Relaxed structures from a DFT study of the bcc Mo(110) / 4 atomic planes of hcp Ti(0001) / bcc W(110) junction

They can include metastable forms and reference structures, such as a clean host or a free molecule. Learned potentials proposed many of the starting structures, and made any amorphous part.

The stack (Mo75Ti56W75), relaxed in r2SCAN under constraints:
206
Lattice="7.726 0 0 0 13.6116 0 0 0 43" pbc="T T F"
Mo 3.863 0 6.5
Mo 6.438 0.907 6.5
Mo 1.288 1.815 6.5
Mo 3.863 2.722 6.5
Mo 6.438 3.63 6.5
Mo 1.288 4.537 6.5
Mo 3.863 5.445 6.5
Mo 6.438 6.352 6.5
Mo 1.288 7.26 6.5
Mo 3.863 8.167 6.5
Mo 6.438 9.074 6.5
Mo 1.288 9.982 6.5
Mo 3.863 10.889 6.5
Mo 6.438 11.797 6.5
Mo 1.288 12.704 6.5
Mo 0 0 8.729
Mo 2.575 0.907 8.729
Mo 5.151 1.815 8.729
Mo 0 2.722 8.729
Mo 2.575 3.63 8.729
Mo 5.151 4.537 8.729
Mo 0 5.445 8.729
Mo 2.575 6.352 8.729
Mo 5.151 7.26 8.729
Mo 0 8.167 8.729
Mo 2.575 9.074 8.729
Mo 5.151 9.982 8.729
Mo 0 10.889 8.729
Mo 2.575 11.797 8.729
Mo 5.151 12.704 8.729
Mo 1.289 4.54 10.949
Mo 6.438 0.896 10.957
Mo 1.285 1.804 10.953
Mo 3.862 2.715 10.951
Mo 6.44 3.628 10.95
Mo 3.861 5.449 10.953
Mo 6.433 6.356 10.959
Mo 1.279 7.263 10.964
Mo 3.857 8.171 10.967
Mo 6.435 9.077 10.969
Mo 1.288 9.982 10.971
Mo 3.866 10.886 10.971
Mo 6.445 11.792 10.971
Mo 1.294 12.697 10.968
Mo 3.866 13.602 10.963
Mo 0.006 2.72 13.145
Mo 2.564 3.618 13.144
Mo 0.021 0.002 13.196
Mo 2.6 0.912 13.181
Mo 5.17 1.817 13.159
Mo 5.129 4.519 13.155
Mo 7.7 5.428 13.172
Mo 2.553 6.343 13.178
Mo 5.136 7.255 13.19
Mo 7.713 8.162 13.205
Mo 2.567 9.071 13.213
Mo 5.15 9.978 13.218
Mo 0.006 10.886 13.22
Mo 2.587 11.795 13.215
Mo 5.166 12.702 13.205
Mo 3.79 5.448 15.343
Mo 6.509 0.893 15.372
Mo 1.327 1.808 15.391
Mo 3.873 2.718 15.402
Mo 6.42 3.625 15.394
Mo 1.246 4.533 15.368
Mo 6.346 6.34 15.37
Mo 1.199 7.239 15.396
Mo 3.795 8.148 15.411
Mo 6.401 9.057 15.423
Mo 1.284 9.97 15.429
Mo 3.894 10.881 15.43
Mo 6.502 11.793 15.425
Mo 1.375 12.704 15.414
Mo 3.954 13.604 15.388
Ti 7.134 5.179 17.635
Ti 2.163 6.156 17.623
Ti 4.863 7.111 17.643
Ti 0.459 0.167 17.668
Ti 3.243 1.14 17.687
Ti 6.13 2.136 17.731
Ti 4.271 4.192 17.676
Ti 7.54 8.058 17.656
Ti 2.483 9.009 17.662
Ti 5.143 9.963 17.668
Ti 0.081 10.914 17.672
Ti 2.762 11.864 17.674
Ti 5.46 12.821 17.668
Ti 1.335 3.154 17.752
Ti 2.408 4.541 19.944
Ti 5.234 5.518 19.929
Ti 0.29 6.48 19.933
Ti 6.653 0.546 20.007
Ti 1.669 1.5 20.013
Ti 4.439 2.505 19.981
Ti 7.278 3.528 19.964
Ti 3.039 7.449 19.953
Ti 5.774 8.422 19.974
Ti 0.771 9.388 19.979
Ti 3.482 10.352 19.987
Ti 6.191 11.318 19.994
Ti 1.187 12.271 19.996
Ti 3.919 13.221 19.998
Ti 3.424 1.155 22.341
Ti 6.289 2.165 22.318
Ti 1.42 3.194 22.308
Ti 4.198 4.214 22.275
Ti 6.943 5.176 22.27
Ti 1.955 6.105 22.284
Ti 4.689 7.054 22.291
Ti 7.413 8.006 22.296
Ti 2.392 8.967 22.3
Ti 5.098 9.932 22.309
Ti 0.091 10.897 22.314
Ti 2.821 11.87 22.33
Ti 0.606 0.193 22.356
Ti 5.56 12.846 22.35
Ti 4.47 2.537 24.539
Ti 7.415 3.563 24.535
Ti 1.509 1.5 24.644
Ti 2.622 4.57 24.604
Ti 5.432 5.545 24.631
Ti 0.438 6.501 24.634
Ti 3.135 7.461 24.623
Ti 5.812 8.414 24.623
Ti 0.743 9.362 24.627
Ti 3.392 10.319 24.631
Ti 6.048 11.271 24.637
Ti 6.401 0.526 24.671
Ti 0.989 12.217 24.65
Ti 3.672 13.169 24.675
W 4.65 1.192 26.947
W 7.207 2.105 26.918
W 2.047 3.014 26.908
W 4.61 3.926 26.911
W 7.164 4.842 26.934
W 1.989 5.75 26.941
W 4.558 6.649 26.922
W 7.146 7.555 26.912
W 2.017 8.462 26.906
W 4.617 9.369 26.905
W 7.217 10.276 26.909
W 2.089 11.182 26.918
W 4.683 12.09 26.929
W 7.265 12.995 26.944
W 2.102 0.279 26.969
W 5.928 0.294 29.175
W 0.776 1.205 29.182
W 3.346 2.11 29.189
W 5.91 3.011 29.187
W 0.749 3.914 29.183
W 3.32 4.82 29.172
W 5.895 5.728 29.163
W 0.749 6.639 29.161
W 3.327 7.548 29.157
W 5.904 8.455 29.154
W 0.758 9.362 29.155
W 3.339 10.268 29.157
W 5.918 11.176 29.161
W 0.769 12.082 29.169
W 3.349 12.992 29.175
W 2.05 0.283 31.415
W 4.623 1.191 31.416
W 7.197 2.1 31.416
W 2.048 3.01 31.415
W 4.624 3.92 31.415
W 7.198 4.828 31.413
W 2.045 5.734 31.41
W 4.618 6.64 31.407
W 7.192 7.547 31.407
W 2.044 8.453 31.407
W 4.622 9.359 31.407
W 7.199 10.265 31.408
W 2.051 11.172 31.41
W 4.629 12.079 31.411
W 7.203 12.987 31.412
W 5.91 0.283 33.665
W 0.76 1.191 33.665
W 3.335 2.098 33.665
W 5.91 3.005 33.665
W 0.76 3.913 33.665
W 3.335 4.82 33.665
W 5.91 5.728 33.665
W 0.76 6.635 33.665
W 3.335 7.543 33.665
W 5.91 8.45 33.665
W 0.76 9.358 33.665
W 3.335 10.265 33.665
W 5.91 11.172 33.665
W 0.76 12.08 33.665
W 3.335 12.987 33.665
W 2.047 0.283 35.918
W 4.623 1.191 35.918
W 7.198 2.098 35.918
W 2.047 3.005 35.918
W 4.623 3.913 35.918
W 7.198 4.82 35.918
W 2.047 5.728 35.918
W 4.623 6.635 35.918
W 7.198 7.543 35.918
W 2.047 8.45 35.918
W 4.623 9.358 35.918
W 7.198 10.265 35.918
W 2.047 11.172 35.918
W 4.623 12.08 35.918
W 7.198 12.987 35.918

The stack (Mo75Ti56W75), relaxed in r2SCAN under constraints:
206
Lattice="7.726 0 0 0 13.6116 0 0 0 43" pbc="T T F"
Mo 3.863 0 6.5
Mo 6.438 0.907 6.5
Mo 1.288 1.815 6.5
Mo 3.863 2.722 6.5
Mo 6.438 3.63 6.5
Mo 1.288 4.537 6.5
Mo 3.863 5.445 6.5
Mo 6.438 6.352 6.5
Mo 1.288 7.26 6.5
Mo 3.863 8.167 6.5
Mo 6.438 9.074 6.5
Mo 1.288 9.982 6.5
Mo 3.863 10.889 6.5
Mo 6.438 11.797 6.5
Mo 1.288 12.704 6.5
Mo 0 0 8.729
Mo 2.575 0.907 8.729
Mo 5.151 1.815 8.729
Mo 0 2.722 8.729
Mo 2.575 3.63 8.729
Mo 5.151 4.537 8.729
Mo 0 5.445 8.729
Mo 2.575 6.352 8.729
Mo 5.151 7.26 8.729
Mo 0 8.167 8.729
Mo 2.575 9.074 8.729
Mo 5.151 9.982 8.729
Mo 0 10.889 8.729
Mo 2.575 11.797 8.729
Mo 5.151 12.704 8.729
Mo 3.856 10.885 10.95
Mo 3.86 0.01 10.954
Mo 6.433 0.916 10.959
Mo 1.278 1.822 10.965
Mo 3.851 2.727 10.968
Mo 6.429 3.633 10.97
Mo 1.282 4.538 10.971
Mo 3.86 5.443 10.971
Mo 6.439 6.348 10.968
Mo 1.291 7.255 10.966
Mo 3.865 8.162 10.962
Mo 6.437 9.068 10.956
Mo 1.283 9.975 10.951
Mo 6.433 11.798 10.951
Mo 1.285 12.711 10.951
Mo 0.008 10.899 13.149
Mo 2.568 11.798 13.143
Mo 5.128 12.697 13.15
Mo 2.543 0.9 13.186
Mo 5.125 1.812 13.196
Mo 7.705 2.722 13.207
Mo 2.558 3.63 13.216
Mo 5.14 4.539 13.218
Mo 7.723 5.447 13.216
Mo 2.578 6.355 13.211
Mo 5.156 7.262 13.2
Mo 0.01 8.171 13.187
Mo 2.591 9.084 13.179
Mo 5.167 9.995 13.166
Mo 7.695 13.602 13.168
Mo 3.792 0.006 15.369
Mo 6.34 0.916 15.366
Mo 1.179 1.812 15.396
Mo 3.77 2.72 15.415
Mo 6.375 3.633 15.425
Mo 1.258 4.545 15.429
Mo 3.868 5.458 15.427
Mo 6.477 6.368 15.419
Mo 1.353 7.277 15.409
Mo 3.943 8.18 15.392
Mo 6.51 9.072 15.361
Mo 1.334 9.975 15.361
Mo 3.88 10.884 15.386
Mo 6.429 11.789 15.401
Mo 1.25 12.699 15.395
Ti 2.018 0.708 17.652
Ti 4.757 1.667 17.651
Ti 7.458 2.629 17.663
Ti 2.418 3.582 17.665
Ti 5.085 4.53 17.665
Ti 0.016 5.483 17.667
Ti 2.681 6.436 17.667
Ti 5.359 7.382 17.662
Ti 0.33 8.331 17.65
Ti 3.065 9.29 17.65
Ti 5.876 10.261 17.673
Ti 1.065 11.279 17.735
Ti 4.001 12.325 17.732
Ti 6.923 13.343 17.675
Ti 5.756 11.966 19.949
Ti 3.539 0.309 19.983
Ti 6.268 1.248 19.979
Ti 1.265 2.2 19.973
Ti 3.981 3.157 19.979
Ti 6.685 4.123 19.99
Ti 1.671 5.082 19.984
Ti 4.4 6.045 19.976
Ti 7.144 7.028 19.972
Ti 2.169 8.007 19.966
Ti 4.96 8.966 19.966
Ti 0.07 9.938 19.976
Ti 2.93 10.951 19.966
Ti 0.798 12.963 19.962
Ti 1.846 0.652 22.312
Ti 4.583 1.626 22.308
Ti 7.301 2.586 22.299
Ti 2.277 3.549 22.3
Ti 4.98 4.509 22.309
Ti 7.704 5.468 22.308
Ti 2.702 6.41 22.297
Ti 5.434 7.341 22.299
Ti 0.451 8.331 22.331
Ti 3.249 9.339 22.325
Ti 6.114 10.364 22.31
Ti 1.245 11.355 22.316
Ti 4.062 12.311 22.322
Ti 6.829 13.279 22.32
Ti 5.072 8.984 24.525
Ti 3.628 0.281 24.63
Ti 6.291 1.23 24.627
Ti 1.214 2.184 24.627
Ti 3.862 3.134 24.628
Ti 6.527 4.084 24.628
Ti 1.487 5.041 24.638
Ti 4.194 6 24.649
Ti 6.959 6.964 24.636
Ti 2.113 7.95 24.586
Ti 0.33 10.052 24.605
Ti 3.206 11.029 24.645
Ti 0.951 12.947 24.643
Ti 5.97 11.995 24.659
W 7.601 0.382 26.918
W 2.473 1.286 26.909
W 5.072 2.194 26.905
W 7.673 3.101 26.906
W 2.545 4.007 26.912
W 5.138 4.917 26.921
W 7.715 5.818 26.938
W 2.546 6.72 26.949
W 5.095 7.638 26.924
W 7.654 8.553 26.909
W 2.492 9.463 26.91
W 5.054 10.372 26.929
W 2.432 12.185 26.946
W 5.009 13.086 26.928
W 7.599 11.287 26.962
W 3.774 0.386 29.16
W 6.353 1.294 29.157
W 1.207 2.2 29.155
W 3.788 3.106 29.154
W 6.367 4.014 29.156
W 1.218 4.922 29.162
W 3.797 5.832 29.165
W 6.375 6.743 29.17
W 1.221 7.65 29.18
W 3.789 8.555 29.186
W 6.352 9.456 29.188
W 1.194 10.359 29.184
W 3.766 11.268 29.173
W 6.343 12.18 29.172
W 1.198 13.091 29.168
W 7.64 0.388 31.409
W 2.492 1.295 31.408
W 5.069 2.201 31.406
W 7.647 3.107 31.407
W 2.499 4.013 31.407
W 5.075 4.92 31.408
W 7.648 5.827 31.409
W 2.495 6.733 31.413
W 5.068 7.64 31.414
W 7.643 8.549 31.415
W 2.495 9.46 31.415
W 5.07 10.37 31.415
W 7.643 11.277 31.414
W 2.489 12.184 31.411
W 5.063 13.092 31.41
W 3.779 0.385 33.665
W 6.354 1.293 33.665
W 1.204 2.2 33.665
W 3.779 3.108 33.665
W 6.354 4.015 33.665
W 1.204 4.923 33.665
W 3.779 5.83 33.665
W 6.354 6.737 33.665
W 1.204 7.645 33.665
W 3.779 8.552 33.665
W 6.354 9.46 33.665
W 1.204 10.367 33.665
W 3.779 11.275 33.665
W 6.354 12.182 33.665
W 1.204 13.089 33.665
W 7.642 0.385 35.917
W 2.491 1.293 35.917
W 5.067 2.2 35.917
W 7.642 3.108 35.917
W 2.491 4.015 35.917
W 5.067 4.923 35.917
W 7.642 5.83 35.917
W 2.491 6.737 35.917
W 5.067 7.645 35.917
W 7.642 8.552 35.917
W 2.491 9.46 35.917
W 5.067 10.367 35.917
W 7.642 11.275 35.917
W 2.491 12.182 35.917
W 5.067 13.089 35.917

The stack (Mo75Ti56W75), relaxed in r2SCAN under constraints:
206
Lattice="7.726 0 0 0 13.6116 0 0 0 43" pbc="T T F"
Mo 3.863 0 6.5
Mo 6.438 0.907 6.5
Mo 1.288 1.815 6.5
Mo 3.863 2.722 6.5
Mo 6.438 3.63 6.5
Mo 1.288 4.537 6.5
Mo 3.863 5.445 6.5
Mo 6.438 6.352 6.5
Mo 1.288 7.26 6.5
Mo 3.863 8.167 6.5
Mo 6.438 9.074 6.5
Mo 1.288 9.982 6.5
Mo 3.863 10.889 6.5
Mo 6.438 11.797 6.5
Mo 1.288 12.704 6.5
Mo 0 0 8.729
Mo 2.575 0.907 8.729
Mo 5.151 1.815 8.729
Mo 0 2.722 8.729
Mo 2.575 3.63 8.729
Mo 5.151 4.537 8.729
Mo 0 5.445 8.729
Mo 2.575 6.352 8.729
Mo 5.151 7.26 8.729
Mo 0 8.167 8.729
Mo 2.575 9.074 8.729
Mo 5.151 9.982 8.729
Mo 0 10.889 8.729
Mo 2.575 11.797 8.729
Mo 5.151 12.704 8.729
Mo 3.859 10.883 10.949
Mo 6.435 11.795 10.949
Mo 1.287 12.71 10.95
Mo 3.863 0.01 10.952
Mo 6.437 0.917 10.956
Mo 1.283 1.823 10.963
Mo 3.855 2.729 10.967
Mo 6.431 3.634 10.97
Mo 1.283 4.54 10.972
Mo 3.862 5.443 10.972
Mo 6.44 6.347 10.97
Mo 1.292 7.254 10.968
Mo 3.868 8.16 10.964
Mo 6.441 9.067 10.958
Mo 1.286 9.973 10.952
Mo 2.579 11.8 13.139
Mo 5.138 12.7 13.142
Mo 2.548 0.9 13.179
Mo 5.128 1.812 13.193
Mo 7.71 2.723 13.204
Mo 2.562 3.631 13.217
Mo 5.143 4.539 13.222
Mo 7.725 5.446 13.222
Mo 2.581 6.353 13.218
Mo 5.16 7.26 13.208
Mo 0.011 8.167 13.192
Mo 2.593 9.078 13.18
Mo 5.172 9.992 13.169
Mo 0.016 10.899 13.15
Mo 7.702 13.604 13.157
Mo 1.356 9.966 15.346
Mo 3.809 0.004 15.372
Mo 6.351 0.921 15.358
Mo 1.182 1.82 15.385
Mo 3.766 2.723 15.413
Mo 6.369 3.635 15.428
Mo 1.252 4.545 15.437
Mo 3.865 5.455 15.439
Mo 6.476 6.365 15.434
Mo 1.357 7.271 15.421
Mo 3.953 8.176 15.403
Mo 6.527 9.071 15.371
Mo 3.898 10.88 15.369
Mo 6.447 11.789 15.387
Mo 1.267 12.7 15.388
Ti 1.937 0.688 17.649
Ti 4.696 1.655 17.647
Ti 3.03 9.268 17.633
Ti 5.804 10.243 17.639
Ti 7.407 2.614 17.663
Ti 2.376 3.57 17.677
Ti 5.058 4.518 17.685
Ti 0.005 5.463 17.693
Ti 2.677 6.41 17.696
Ti 5.355 7.359 17.687
Ti 0.315 8.308 17.658
Ti 0.951 11.235 17.678
Ti 3.877 12.283 17.722
Ti 6.806 13.312 17.677
Ti 0.01 9.924 19.937
Ti 2.833 10.904 19.93
Ti 5.663 11.915 19.92
Ti 0.716 12.919 19.93
Ti 3.451 0.297 19.968
Ti 6.181 1.236 19.977
Ti 1.184 2.179 19.976
Ti 3.921 3.146 19.987
Ti 6.644 4.113 20.011
Ti 1.649 5.078 20.028
Ti 4.405 6.045 20.031
Ti 7.161 7.021 20.011
Ti 2.184 8.004 19.975
Ti 4.945 8.97 19.951
Ti 1.662 0.6 22.295
Ti 4.396 1.566 22.306
Ti 7.126 2.518 22.306
Ti 2.13 3.443 22.304
Ti 4.855 4.422 22.338
Ti 0.646 8.398 22.346
Ti 3.416 9.357 22.328
Ti 6.165 10.34 22.296
Ti 1.191 11.317 22.273
Ti 3.941 12.285 22.268
Ti 6.672 13.249 22.275
Ti 7.618 5.435 22.362
Ti 2.727 6.456 22.353
Ti 5.57 7.449 22.352
Ti 3.216 0.185 24.617
Ti 5.899 1.138 24.629
Ti 0.87 2.098 24.65
Ti 6.435 4.033 24.625
Ti 1.654 5.051 24.556
Ti 4.609 6.108 24.588
Ti 0.287 10.004 24.625
Ti 2.958 10.953 24.609
Ti 5.619 11.902 24.607
Ti 0.55 12.85 24.612
Ti 3.606 3.057 24.652
Ti 7.534 7.119 24.663
Ti 2.609 8.092 24.674
Ti 5.33 9.055 24.657
W 6.978 0.123 26.907
W 1.848 1.031 26.917
W 4.433 1.936 26.933
W 1.818 3.748 26.942
W 4.372 4.666 26.923
W 6.935 5.578 26.919
W 1.773 6.489 26.931
W 1.715 9.21 26.936
W 4.303 10.115 26.92
W 6.9 11.02 26.908
W 1.775 11.924 26.901
W 4.377 12.83 26.901
W 6.996 2.835 26.955
W 4.322 7.405 26.961
W 6.873 8.312 26.963
W 3.079 0.13 29.156
W 5.656 1.037 29.162
W 0.509 1.947 29.168
W 3.088 2.858 29.172
W 5.662 3.767 29.182
W 0.505 4.673 29.192
W 3.07 5.576 29.195
W 5.636 6.478 29.193
W 0.48 7.385 29.182
W 3.055 8.297 29.176
W 5.636 9.21 29.173
W 0.488 10.117 29.165
W 3.065 11.024 29.158
W 5.645 11.93 29.155
W 0.5 12.835 29.154
W 6.938 0.13 31.409
W 1.789 1.037 31.41
W 4.363 1.943 31.411
W 6.935 2.85 31.415
W 1.783 3.757 31.418
W 4.357 4.666 31.419
W 6.934 5.576 31.419
W 1.784 6.487 31.419
W 4.357 7.396 31.418
W 6.93 8.303 31.416
W 1.777 9.21 31.413
W 4.352 10.118 31.412
W 6.93 11.025 31.41
W 1.782 11.931 31.409
W 4.36 12.836 31.409
W 3.068 0.132 33.667
W 5.644 1.04 33.667
W 0.493 1.947 33.667
W 3.068 2.855 33.667
W 5.644 3.762 33.667
W 0.493 4.67 33.667
W 3.068 5.577 33.667
W 5.644 6.484 33.667
W 0.493 7.392 33.667
W 3.068 8.299 33.667
W 5.644 9.207 33.667
W 0.493 10.114 33.667
W 3.068 11.022 33.667
W 5.644 11.929 33.667
W 0.493 12.836 33.667
W 6.931 0.132 35.92
W 1.781 1.04 35.92
W 4.356 1.947 35.92
W 6.931 2.855 35.92
W 1.781 3.762 35.92
W 4.356 4.67 35.92
W 6.931 5.577 35.92
W 1.781 6.484 35.92
W 4.356 7.392 35.92
W 6.931 8.299 35.92
W 1.781 9.207 35.92
W 4.356 10.114 35.92
W 6.931 11.022 35.92
W 1.781 11.929 35.92
W 4.356 12.836 35.92

One of the parted halves (Mo75), relaxed in r2SCAN with the first 30 atoms held:
75
Lattice="7.726 0 0 0 13.6116 0 0 0 43" pbc="T T F"
Mo 3.863 0 6.5
Mo 6.438 0.907 6.5
Mo 1.288 1.815 6.5
Mo 3.863 2.722 6.5
Mo 6.438 3.63 6.5
Mo 1.288 4.537 6.5
Mo 3.863 5.445 6.5
Mo 6.438 6.352 6.5
Mo 1.288 7.26 6.5
Mo 3.863 8.167 6.5
Mo 6.438 9.074 6.5
Mo 1.288 9.982 6.5
Mo 3.863 10.889 6.5
Mo 6.438 11.797 6.5
Mo 1.288 12.704 6.5
Mo 0 0 8.729
Mo 2.575 0.907 8.729
Mo 5.151 1.815 8.729
Mo 0 2.722 8.729
Mo 2.575 3.63 8.729
Mo 5.151 4.537 8.729
Mo 0 5.445 8.729
Mo 2.575 6.352 8.729
Mo 5.151 7.26 8.729
Mo 0 8.167 8.729
Mo 2.575 9.074 8.729
Mo 5.151 9.982 8.729
Mo 0 10.889 8.729
Mo 2.575 11.797 8.729
Mo 5.151 12.704 8.729
Mo 3.863 0 10.96
Mo 6.439 0.908 10.96
Mo 1.288 1.815 10.96
Mo 3.863 2.722 10.96
Mo 6.438 3.63 10.96
Mo 1.288 4.537 10.96
Mo 3.863 5.445 10.96
Mo 6.438 6.352 10.96
Mo 1.288 7.26 10.96
Mo 3.863 8.167 10.96
Mo 6.438 9.075 10.96
Mo 1.288 9.982 10.96
Mo 3.863 10.889 10.96
Mo 6.438 11.797 10.96
Mo 1.288 12.704 10.96
Mo 0 0 13.201
Mo 2.575 0.907 13.201
Mo 5.15 1.815 13.201
Mo 0 2.722 13.201
Mo 2.575 3.63 13.201
Mo 5.151 4.537 13.201
Mo 0 5.445 13.201
Mo 2.576 6.352 13.201
Mo 5.151 7.26 13.201
Mo 0 8.167 13.201
Mo 2.575 9.074 13.201
Mo 5.151 9.982 13.201
Mo 0 10.889 13.201
Mo 2.576 11.797 13.201
Mo 5.151 12.704 13.201
Mo 3.864 0 15.324
Mo 6.439 0.908 15.323
Mo 1.287 1.815 15.324
Mo 3.863 2.722 15.323
Mo 6.438 3.63 15.324
Mo 1.288 4.538 15.323
Mo 3.864 5.445 15.324
Mo 6.439 6.352 15.323
Mo 1.288 7.26 15.324
Mo 3.863 8.167 15.323
Mo 6.439 9.074 15.324
Mo 1.288 9.982 15.323
Mo 3.864 10.889 15.323
Mo 6.438 11.797 15.324
Mo 1.288 12.705 15.323

One of the parted halves (Ti56W75), relaxed in r2SCAN with the first 30 atoms held:
131
Lattice="7.726 0 0 0 13.6116 0 0 0 43" pbc="T T F"
W 3.779 0.385 33.665
W 6.354 1.293 33.665
W 1.204 2.2 33.665
W 3.779 3.108 33.665
W 6.354 4.015 33.665
W 1.204 4.923 33.665
W 3.779 5.83 33.665
W 6.354 6.737 33.665
W 1.204 7.645 33.665
W 3.779 8.552 33.665
W 6.354 9.46 33.665
W 1.204 10.367 33.665
W 3.779 11.275 33.665
W 6.354 12.182 33.665
W 1.204 13.089 33.665
W 7.642 0.385 35.917
W 2.491 1.293 35.917
W 5.067 2.2 35.917
W 7.642 3.108 35.917
W 2.491 4.015 35.917
W 5.067 4.923 35.917
W 7.642 5.83 35.917
W 2.491 6.737 35.917
W 5.067 7.645 35.917
W 7.642 8.552 35.917
W 2.491 9.46 35.917
W 5.067 10.367 35.917
W 7.642 11.275 35.917
W 2.491 12.182 35.917
W 5.067 13.089 35.917
Ti 2.229 3.526 17.733
Ti 4.978 4.49 17.732
Ti 7.722 5.464 17.749
Ti 1.72 0.594 17.777
Ti 4.466 1.559 17.762
Ti 7.206 2.556 17.754
Ti 2.744 6.442 17.76
Ti 5.504 7.413 17.766
Ti 0.555 8.391 17.775
Ti 3.334 9.342 17.814
Ti 1.158 11.271 17.838
Ti 3.931 12.259 17.798
Ti 6.692 13.236 17.778
Ti 6.112 10.295 17.856
Ti 3.406 0.256 19.934
Ti 6.156 1.23 19.916
Ti 1.17 2.203 19.898
Ti 3.909 3.163 19.89
Ti 6.646 4.141 19.906
Ti 1.674 5.097 19.902
Ti 4.431 6.065 19.899
Ti 7.199 7.061 19.909
Ti 2.23 8.027 19.94
Ti 0.652 12.907 19.942
Ti 5.008 8.983 19.975
Ti 0.096 9.968 19.993
Ti 2.881 10.964 19.974
Ti 5.631 11.948 19.954
Ti 1.774 0.648 22.32
Ti 4.511 1.62 22.307
Ti 7.238 2.583 22.298
Ti 2.219 3.542 22.292
Ti 4.923 4.5 22.297
Ti 7.656 5.461 22.297
Ti 2.668 6.406 22.296
Ti 5.406 7.321 22.302
Ti 0.415 8.308 22.343
Ti 6.761 13.276 22.341
Ti 3.199 9.331 22.36
Ti 6.07 10.367 22.356
Ti 1.202 11.365 22.362
Ti 4.002 12.311 22.356
Ti 5.004 8.957 24.531
Ti 3.588 0.282 24.629
Ti 6.254 1.23 24.617
Ti 1.183 2.183 24.615
Ti 3.831 3.134 24.614
Ti 6.493 4.083 24.611
Ti 1.453 5.035 24.618
Ti 4.157 5.992 24.64
Ti 6.908 6.949 24.639
Ti 2.037 7.928 24.605
Ti 0.248 10.021 24.591
Ti 3.152 11.014 24.657
Ti 5.931 11.987 24.674
Ti 0.913 12.947 24.657
W 7.59 0.388 26.921
W 2.461 1.293 26.91
W 5.06 2.198 26.903
W 7.66 3.105 26.901
W 2.532 4.01 26.907
W 5.127 4.918 26.915
W 7.709 5.82 26.932
W 2.544 6.719 26.949
W 5.093 7.636 26.93
W 7.65 8.552 26.914
W 2.488 9.463 26.913
W 5.053 10.373 26.928
W 5.002 13.092 26.933
W 7.601 11.29 26.962
W 2.43 12.192 26.956
W 3.772 0.389 29.163
W 6.349 1.296 29.157
W 1.203 2.202 29.154
W 3.784 3.107 29.153
W 6.363 4.015 29.154
W 1.214 4.922 29.159
W 3.792 5.832 29.164
W 6.371 6.743 29.168
W 1.218 7.65 29.179
W 3.787 8.556 29.187
W 6.351 9.458 29.19
W 1.193 10.36 29.187
W 3.763 11.269 29.177
W 6.339 12.181 29.174
W 1.195 13.093 29.171
W 7.637 0.389 31.409
W 2.489 1.296 31.408
W 5.067 2.203 31.406
W 7.644 3.108 31.406
W 2.497 4.014 31.407
W 5.073 4.92 31.407
W 7.647 5.827 31.408
W 2.494 6.734 31.412
W 5.067 7.64 31.414
W 7.641 8.549 31.416
W 2.493 9.46 31.416
W 5.068 10.37 31.416
W 7.641 11.278 31.415
W 2.488 12.185 31.413
W 5.061 13.093 31.41
